Relaxed surfaces of Li3Nd2B3O9 (P21/c)

Miller indices refer to the conventional cell with roughly a = 5.8 Å, b = 14.1 Å, c = 9.3 Å, beta = 113.3°. A slab's termination, or an adsorbate's site, needn't be the most stable one. Unless it was free, the lattice is the bulk crystal's, which may come from another functional.

A (11-1) slab (24 B, 24 Li, 16 Nd and 72 O atoms), relaxed in r2SCAN+rVV10:
136
Lattice="8.823 0 0 -1.3603 15.1489 0 0 0 27.2855" pbc="T T F"
O 3.931 13.918 7.922
O 1.851 12.61 7.962
B 2.573 13.759 8.048
O 1.908 14.865 8.607
Li 5.251 12.924 8.678
Li 2.366 11.144 8.988
O 6.392 14.289 9.386
O 6.898 4.697 9.483
O 0.261 5.766 9.462
O 2.49 7.145 9.537
Nd 0.241 13.476 9.53
Nd 5.308 0.446 9.552
Nd 0.322 8.269 9.65
O 0.319 10.88 9.586
B 8.297 0.372 9.687
O 0.808 0.562 9.733
Li 8.032 3.209 9.663
B 7.732 5.719 9.733
O 4.56 8.325 9.718
O 7.154 9.622 9.652
Li 5.438 6.712 9.848
B 3.214 8.298 9.786
B 7.818 10.792 9.93
O 7.438 1.425 10.028
O 4.221 11.859 10.068
O 2.471 9.416 10.153
O 7.248 6.887 10.365
O 7.178 11.792 10.631
B 3.461 12.801 10.699
Nd 2.109 5.292 10.883
O 2.114 12.669 10.937
Li 1.608 1.64 10.982
Li 5.865 4.386 10.983
O 3.505 1.069 11.122
Nd 5.331 10.02 11.102
Li 5.956 13.341 11.121
O 5.31 2.582 11.183
Li 1.622 10.856 11.177
O 4.035 13.977 11.175
B 3.983 2.334 11.385
O 0.202 3.463 11.39
O 4.644 5.789 11.536
O 3.105 3.306 11.818
O 0.296 8.397 11.947
O -0.066 13.837 11.955
B -0.341 4.453 12.156
B 4.154 6.885 12.222
Li -0.776 12.112 12.422
B -0.882 14.847 12.406
Nd 7.294 1.881 12.476
O 0.424 5.552 12.521
O 2.802 6.908 12.525
B -0.291 9.55 12.457
O 6.581 14.65 12.522
O 7.167 4.43 12.564
O 4.966 7.922 12.608
Nd 7.168 6.999 12.731
Li 2.131 8.778 12.665
O 7.188 9.492 12.715
O 0.493 10.638 12.701
O 1.015 0.911 12.768
Nd 2.088 14.453 12.779
O 5.33 11.757 13.006
Li 4.452 4.202 13.092
O 3.413 10.313 13.062
Li 2.164 2.379 13.249
B 3.997 11.535 13.25
O 5.568 0.517 13.514
O 3.255 12.586 13.771
B 4.826 1.567 14.036
Li 6.659 10.724 14.036
O 5.41 2.79 14.224
Li 4.371 8.901 14.193
O 3.493 1.346 14.279
O -1.015 12.192 14.518
Nd 5.374 13.799 14.507
O 8.33 2.464 14.585
O 1.635 3.611 14.571
Li 6.692 4.324 14.621
Nd 1.655 6.104 14.555
O 3.857 5.181 14.677
O 1.656 8.672 14.722
B 0.291 3.553 14.829
O 6.021 6.195 14.761
O -0.424 7.551 14.765
Nd 1.529 11.222 14.809
O 0.882 13.602 14.764
Li 0.776 0.991 14.864
B -0.478 13.404 14.879
B 4.669 6.218 15.064
B 0.341 8.65 15.13
O -0.296 4.706 15.338
O -1.295 14.415 15.33
O 5.719 9.797 15.467
O 4.179 7.314 15.749
O -0.202 9.64 15.896
B 4.84 10.769 15.9
Li 7.201 2.247 16.108
O 3.513 10.521 16.103
O 3.428 14.275 16.111
Nd 3.492 3.083 16.184
O 5.318 12.034 16.164
Li 1.507 14.911 16.165
O 6.709 0.434 16.349
Li 2.958 8.717 16.303
Li 7.215 11.463 16.303
Nd 6.714 7.811 16.402
B 5.362 0.302 16.586
O 1.645 1.311 16.654
O 1.575 6.216 16.921
O 6.352 3.687 17.133
O 4.602 1.244 17.217
O 1.385 11.677 17.257
B 1.005 2.311 17.356
Li 3.385 6.39 17.438
B 5.609 4.805 17.5
O 1.669 3.48 17.633
Nd -0.322 4.833 17.636
O 4.263 4.778 17.568
B 1.091 7.384 17.553
Li 0.791 9.894 17.623
O -0.808 12.541 17.553
B 0.526 12.73 17.599
O 8.504 2.223 17.699
O 6.333 5.958 17.748
Nd 3.515 12.656 17.733
O -0.261 7.337 17.824
O 1.925 8.406 17.802
Nd 7.222 14.776 17.756
O 1.071 13.963 17.9
Li 6.457 1.959 18.298
Li 3.572 0.179 18.608
O 5.554 13.387 18.679
B 4.89 14.493 19.237
O 6.972 0.493 19.324
O 3.531 14.334 19.364

A (100) slab (24 B, 24 Li, 16 Nd and 72 O atoms), relaxed in r2SCAN+rVV10 with the first 56 atoms held:
136
Lattice="9.3106 0 0 0 14.0887 0 0 0 25.5843" pbc="T T F"
B 1.124 9.347 10.769
B 5.779 11.786 10.769
Nd 8.6 7.078 10.963
O 1.619 8.09 11.039
O 6.274 13.043 11.039
Nd 3.944 14.055 10.963
O 9.064 0.93 11.075
O 4.408 6.115 11.075
O 1.849 10.465 11.095
O 6.504 10.668 11.095
O 4.589 8.486 11.154
O 9.244 12.647 11.154
B 5.12 7.247 11.404
B 0.465 13.886 11.404
O 3.468 2.39 11.674
O 8.123 4.654 11.674
O 6.363 7.136 11.986
O 1.707 13.998 11.986
B 4.742 2.492 12.195
B 0.087 4.553 12.195
O 0.722 3.346 12.317
O 5.377 3.698 12.317
O 5.396 1.328 12.549
Nd 7.652 2.309 12.484
Nd 2.997 4.735 12.484
O 0.741 5.717 12.549
Li 2.828 8.623 12.525
Li 7.483 12.51 12.525
O 8.57 8.372 13.036
O 3.914 12.761 13.036
Li 1.827 1.579 13.059
Li 6.483 5.466 13.059
Nd 6.314 9.353 13.1
Nd 1.659 11.78 13.1
O 3.934 10.39 13.268
O 8.589 10.743 13.268
B 9.224 9.536 13.389
B 4.568 11.597 13.389
O 7.603 0.091 13.598
O 2.948 6.953 13.598
O 1.187 9.434 13.91
O 5.842 11.699 13.91
B 8.846 0.202 14.181
B 4.19 6.842 14.181
O 0.066 1.441 14.43
O 4.721 5.603 14.43
O 3.036 1.046 14.546
O 2.806 3.42 14.489
O 7.462 3.624 14.489
O 7.692 5.998 14.546
O 4.902 7.974 14.509
O 0.247 13.159 14.509
Nd 5.366 0.034 14.621
Nd 0.711 7.01 14.621
B 3.532 2.303 14.815
B 8.187 4.742 14.815
O 6.419 10.382 7.578
O 1.764 10.751 7.578
O 1.513 8.388 7.778
B 2.291 9.505 7.843
B 6.946 11.628 7.843
O 6.168 12.746 7.778
Nd 8.733 9.474 8.029
Nd 4.077 11.659 8.029
Li 4.007 1.73 8.233
Li 8.663 5.314 8.233
O 3.604 9.386 8.302
O 8.26 11.747 8.302
Li 5.522 8.802 8.36
Li 0.867 12.331 8.36
O 0.521 0.198 8.459
O 5.176 6.847 8.459
O 7.339 7.82 8.727
O 2.684 13.313 8.727
B 1.837 0.343 8.761
B 6.493 6.701 8.761
O 4.926 3.197 9.127
O 0.27 3.847 9.127
O 5.361 0.886 9.21
O 2.415 1.501 9.205
O 7.071 5.543 9.205
O 0.706 6.159 9.21
Nd 2.988 7.106 9.397
Nd 7.643 14.027 9.397
B 5.775 2.201 9.469
B 1.119 4.844 9.469
Li 0.695 2.161 9.842
Li 5.351 4.883 9.842
Li 3.179 3.061 9.911
Li 7.835 3.984 9.911
O 7.031 2.305 10.03
O 2.376 4.739 10.03
O 9.149 9.411 10.243
O 4.494 11.722 10.243
Li 3.782 10.163 11.039
Li 8.438 10.97 11.039
Li 0.873 3.119 14.545
Li 5.528 3.926 14.545
O 4.817 2.367 15.341
O 0.162 4.678 15.341
O 6.934 9.349 15.555
O 2.279 11.784 15.555
Li 3.96 9.205 15.743
Li 1.476 10.105 15.673
Li 6.131 11.028 15.673
Li 8.615 11.928 15.743
B 8.191 9.245 16.115
B 3.536 11.888 16.115
Nd 1.668 0.062 16.187
Nd 6.323 6.983 16.187
O 8.605 7.93 16.375
O 2.24 8.546 16.38
O 6.895 12.587 16.38
O 3.95 13.203 16.375
O 9.04 10.242 16.457
O 4.385 10.891 16.457
B 2.818 7.387 16.823
B 7.473 13.746 16.823
O 6.627 0.775 16.857
O 1.971 6.269 16.857
O 4.135 7.242 17.126
O 8.79 13.891 17.126
Li 8.444 1.758 17.224
Li 3.789 5.287 17.224
O 1.051 2.341 17.283
O 5.706 4.703 17.283
Li 0.648 8.775 17.352
Li 5.303 12.358 17.352
Nd 5.233 2.43 17.556
Nd 0.578 4.615 17.556
B 2.364 2.461 17.742
B 7.019 4.584 17.742
O 3.142 1.343 17.806
O 7.798 5.701 17.806
O 7.547 3.338 18.006
O 2.891 3.707 18.006

A (001) slab (24 B, 24 Li, 16 Nd and 72 O atoms), relaxed in r2SCAN+rVV10:
136
Lattice="5.7311 0 0 0 14.0887 0 0 0 31.9538" pbc="T T F"
O 5.133 9.428 8.059
Li 4.576 3.214 8.22
Nd 0.34 11.759 8.22
Li 0.422 1.512 8.294
O 1.244 13.949 8.256
O 3.59 4.738 8.38
Nd 4.358 7.021 8.392
O 2.224 10.498 8.544
O 2.34 8.074 8.744
O 4.221 13.1 8.686
O 4.317 1.451 8.833
O 0.602 3.323 8.997
O 0.539 5.776 8.958
B 2.317 9.345 9.262
B 4.232 0.181 9.38
B 5.136 9.504 9.41
Li 2.521 2.331 9.49
B 0.618 4.569 9.595
Li 3.239 11.749 9.582
B 1.406 13.891 9.607
B 3.493 4.76 9.74
O 5.052 10.708 10.091
O 5.199 8.341 10.17
O 1.42 12.662 10.251
O 1.466 0.956 10.367
O 3.516 5.996 10.379
O 3.467 3.624 10.519
O 2.364 9.404 10.665
O 4.253 0.133 10.783
Nd 1.426 7.061 10.894
O 0.658 4.612 10.999
Nd 5.368 2.331 11.212
Li 1.592 11.019 11.333
Li 5.176 12.56 11.377
Li 2.279 4.02 11.979
Li 4.359 5.475 12.102
Nd 4.26 9.346 12.21
O 3.345 11.709 12.289
Nd 2.493 0.045 12.439
O 5.334 7.125 12.585
O 1.591 2.382 12.695
O 0.465 10.653 12.815
O 2.43 7.965 12.951
O 0.416 13.035 13.022
O 2.452 5.591 13.141
O 4.426 1.327 13.251
O 4.655 3.697 13.343
B 0.476 11.78 13.592
B 2.456 6.832 13.728
B 3.318 11.611 13.666
Li 0.65 4.708 13.792
Li 1.463 9.368 13.892
B 4.504 2.495 13.985
B 5.375 7.238 13.954
B 1.623 2.302 14.07
O 3.183 10.404 14.301
O 3.38 12.774 14.404
O 5.38 8.477 14.546
O 1.662 1.042 14.625
O 5.401 6.106 14.739
O 1.639 3.413 14.874
O 0.515 11.72 14.966
O 2.5 6.941 15.101
Nd 5.315 14.053 15.194
O 4.484 2.4 15.361
Nd 3.553 4.734 15.494
Li 3.458 8.603 15.629
Li 5.532 10.079 15.624
Li 2.549 1.558 16.325
Li 0.475 3.035 16.33
Nd 2.454 11.778 16.46
O 1.523 9.445 16.593
Nd 0.692 7.008 16.76
O 3.507 13.985 16.853
O 5.492 4.675 16.988
O 4.368 10.457 17.08
O 0.606 13.151 17.215
O 4.345 8.087 17.329
O 0.627 1.432 17.408
O 2.627 5.73 17.55
O 2.824 3.36 17.653
B 4.384 9.346 17.883
B 0.632 0.193 17.999
B 1.503 9.539 17.969
Li 4.544 2.323 18.061
Li 5.357 11.752 18.161
B 3.551 13.876 18.226
B 2.689 4.566 18.288
B 5.531 4.736 18.362
O 1.352 10.742 18.611
O 1.581 8.372 18.703
O 3.555 12.635 18.812
O 5.591 5.991 18.932
O 3.577 0.92 19.003
O 5.542 3.609 19.138
O 4.416 9.426 19.259
O 0.673 0.081 19.369
Nd 3.514 7.089 19.515
Nd 1.747 2.301 19.743
O 2.662 4.665 19.665
Li 1.648 12.519 19.852
Li 3.728 11.064 19.975
Li 4.415 3.974 20.62
Li 0.831 5.515 20.577
Nd 0.639 9.375 20.742
O 5.348 11.657 20.955
Nd 4.581 0.017 21.06
O 1.754 7.177 21.17
O 3.642 2.359 21.289
O 2.54 10.669 21.435
O 4.54 8 21.587
O 2.491 13.04 21.574
O 4.587 5.617 21.702
O 0.808 1.297 21.783
O 0.955 3.663 21.862
B 2.514 11.805 22.214
B 4.6 6.846 22.347
Li 2.768 4.704 22.371
B 5.389 11.614 22.359
B 0.871 2.46 22.544
Li 3.486 9.375 22.464
B 1.774 7.225 22.574
B 3.69 2.301 22.691
O 5.405 10.367 22.957
O 5.468 12.821 22.996
O 1.69 8.496 23.12
O 3.667 1.03 23.21
O 1.785 6.056 23.268
O 3.783 3.453 23.41
O 2.417 11.783 23.574
Nd 1.649 14.065 23.562
Nd 5.667 4.714 23.734
O 4.762 6.904 23.698
Li 5.584 8.556 23.659
Li 1.431 10.258 23.734
O 0.874 2.384 23.895
